Relaxed structures: I4/mmm Rb2HgO2(101) on P42/mnm SnO2(100)

2 cells of Rb2HgO2(101) on 4 of SnO2(100), with [010] along [01-2]; the film is strained by +3.7% and −3.1% in the plane and +0.0% along its normal. The learned potential PET-MAD placed the film on the substrate, for up to three pairs of terminations. DFT then relaxed up to 6 Å on each side of the interface, with the rest of the substrate held and the rest of the film rigid, and the same atoms of each slab alone.

The interface (10 Hg, 84 O, 20 Rb and 32 Sn atoms), relaxed in r2SCAN+rVV10:
146
Lattice="6.4097 4.7519 0 -6.4097 4.7519 0 0 0 53.76" pbc="T T F"
O -0.001 1.725 7.138
O -3.206 6.477 7.138
O -0.001 6.477 7.138
O 3.204 6.477 7.138
Sn -1.603 2.321 8.173
Sn 1.601 2.321 8.173
Sn -1.604 7.073 8.173
Sn 1.601 7.073 8.173
O -3.205 3.425 9.032
O 0 3.425 9.032
O 3.205 3.425 9.032
O 0 8.177 9.032
O -4.809 5.725 9.69
O -1.604 5.725 9.69
O 1.601 5.725 9.69
O 4.806 5.725 9.69
Sn -0.001 0.005 10.574
Sn -3.206 4.757 10.574
Sn -0.001 4.757 10.574
Sn 3.203 4.757 10.574
O -4.809 3.822 11.482
O -1.604 3.822 11.482
O 1.601 3.822 11.482
O 4.806 3.822 11.482
O 0 1.451 12.034
O -3.205 6.203 12.034
O 0 6.203 12.034
O 3.205 6.203 12.034
Sn -1.602 2.376 12.946
Sn 1.602 2.376 12.946
Sn -1.602 7.128 12.946
Sn 1.602 7.128 12.946
O -3.205 3.299 13.87
O 0 3.3 13.87
O 3.205 3.299 13.87
O 0 8.052 13.87
O -4.807 5.676 14.399
O -1.602 5.676 14.399
O 1.602 5.675 14.399
O 4.807 5.676 14.399
Sn 0 0 15.322
Sn -3.205 4.752 15.322
Sn 0 4.752 15.322
Sn 3.205 4.752 15.322
O -4.807 3.828 16.246
O -1.602 3.828 16.246
O 1.602 3.828 16.246
O 4.807 3.828 16.246
O 0 1.452 16.775
O -3.205 6.204 16.775
O 0 6.204 16.775
O 3.205 6.204 16.775
Sn -1.602 2.376 17.698
Sn 1.602 2.376 17.698
Sn -1.602 7.128 17.698
Sn 1.602 7.128 17.698
O -3.205 3.299 18.622
O 0 3.3 18.622
O 3.205 3.299 18.622
O 0 8.052 18.622
O -4.807 5.676 19.151
O -1.602 5.676 19.151
O 1.602 5.675 19.151
O 4.807 5.676 19.151
Sn 0 0 20.074
Sn -3.205 4.752 20.074
Sn 0 4.752 20.074
Sn 3.205 4.752 20.074
O -4.808 3.836 21.003
O -1.6 3.829 21.006
O 1.602 3.832 21.01
O 4.804 3.839 21.006
O -0.004 6.205 21.535
O 3.206 6.198 21.537
O 0.003 1.437 21.553
O -3.209 6.194 21.553
Sn -1.605 2.365 22.449
Sn -1.603 7.141 22.442
Sn 1.602 7.133 22.439
Sn 1.601 2.375 22.454
O -3.199 3.339 23.355
O -0.004 3.323 23.375
O 3.197 3.323 23.387
O 0 8.087 23.365
O -4.82 5.809 24.034
O -1.603 5.787 23.968
O 1.608 5.771 23.951
O 4.806 5.796 24.012
Sn -3.208 4.717 24.826
Sn -0.003 4.72 24.814
Sn 3.202 4.699 24.868
Sn -0.001 9.424 24.884
O -4.777 4.016 25.882
O 4.798 4.097 25.934
O -1.605 4.203 25.964
O 1.57 4.256 25.992
Rb -3.223 3.341 28.352
Rb 0.015 5.623 28.376
O -4.769 5.357 29.402
O -1.547 7.674 29.41
Hg 3.603 4.387 29.645
Hg 0.376 2.054 29.683
O 2.344 5.877 30.009
O -0.885 3.533 30.076
Rb -2.529 5.671 30.992
Rb 0.692 8.044 30.967
Rb -2.33 2.137 32.221
Rb 0.885 4.528 32.233
O -3.963 4.367 33.036
O -0.751 6.752 33.033
Hg 1.165 1.021 33.552
Hg 4.37 3.397 33.552
O -0.15 2.334 34.197
O 3.055 4.71 34.197
Rb -1.732 4.703 34.804
Rb 1.472 7.079 34.804
Rb 1.583 3.56 36.23
Rb 4.788 5.936 36.23
O -3.201 3.559 36.838
O 0.004 5.935 36.838
Hg -4.515 4.871 37.482
Hg -1.31 7.247 37.482
O 0.58 1.432 38.128
O 3.785 3.808 38.128
Rb -1.003 3.802 38.734
Rb 2.202 6.178 38.734
Rb 2.313 2.659 40.161
Rb 5.518 5.035 40.161
O -2.471 2.657 40.769
O 0.733 5.033 40.769
Hg -3.786 3.97 41.413
Hg -0.581 6.346 41.413
O -5.075 5.369 41.954
O -1.87 7.745 41.954
Rb -0.287 2.838 42.745
Rb 2.918 5.215 42.745
Rb -3.266 6.377 43.997
Rb -0.061 8.753 43.997
O -1.722 1.437 45.002
O 1.483 3.813 45.002
Hg -2.996 2.926 45.396
Hg 0.209 5.303 45.396
O -4.264 4.379 45.685
O -1.059 6.755 45.685
Rb 0.614 1.641 46.546
Rb 3.819 4.017 46.546

The strained slab of I4/mmm Rb2HgO2(101) alone (10 Hg, 20 O and 20 Rb atoms), relaxed in r2SCAN+rVV10:
50
Lattice="6.4097 4.7519 0 -6.4097 4.7519 0 0 0 32" pbc="T T F"
Rb -3.225 3.339 6.993
Rb -0.02 5.714 6.992
O -4.774 5.347 7.807
O -1.57 7.723 7.805
Hg 0.375 2.051 8.113
Hg 3.579 4.427 8.112
O -0.897 3.547 8.485
O 2.307 5.923 8.485
Rb -2.575 5.742 9.493
Rb 0.629 8.118 9.491
Rb -2.338 2.151 10.741
Rb 0.866 4.53 10.741
O -3.972 4.38 11.521
O -0.767 6.756 11.521
Hg 1.156 1.029 12.062
Hg 4.361 3.405 12.062
O -0.158 2.342 12.708
O 3.047 4.718 12.708
Rb -1.741 4.711 13.314
Rb 1.464 7.087 13.314
Rb 1.575 3.568 14.741
Rb 4.78 5.944 14.741
O -3.209 3.567 15.349
O -0.005 5.943 15.349
Hg -4.524 4.879 15.993
Hg -1.319 7.255 15.993
O 0.572 1.44 16.639
O 3.777 3.816 16.639
Rb -1.011 3.81 17.245
Rb 2.194 6.186 17.245
Rb 2.305 2.667 18.671
Rb 5.51 5.043 18.671
O -2.48 2.665 19.279
O 0.725 5.041 19.279
Hg -3.794 3.978 19.924
Hg -0.589 6.354 19.924
O -5.083 5.377 20.465
O -1.878 7.753 20.465
Rb -0.295 2.846 21.256
Rb 2.909 5.223 21.256
Rb -3.274 6.385 22.507
Rb -0.069 8.761 22.507
O -1.73 1.445 23.512
O 1.474 3.821 23.512
Hg -3.004 2.934 23.906
Hg 0.201 5.311 23.906
O -4.272 4.387 24.195
O -1.067 6.763 24.195
Rb 0.606 1.649 25.056
Rb 3.811 4.025 25.056
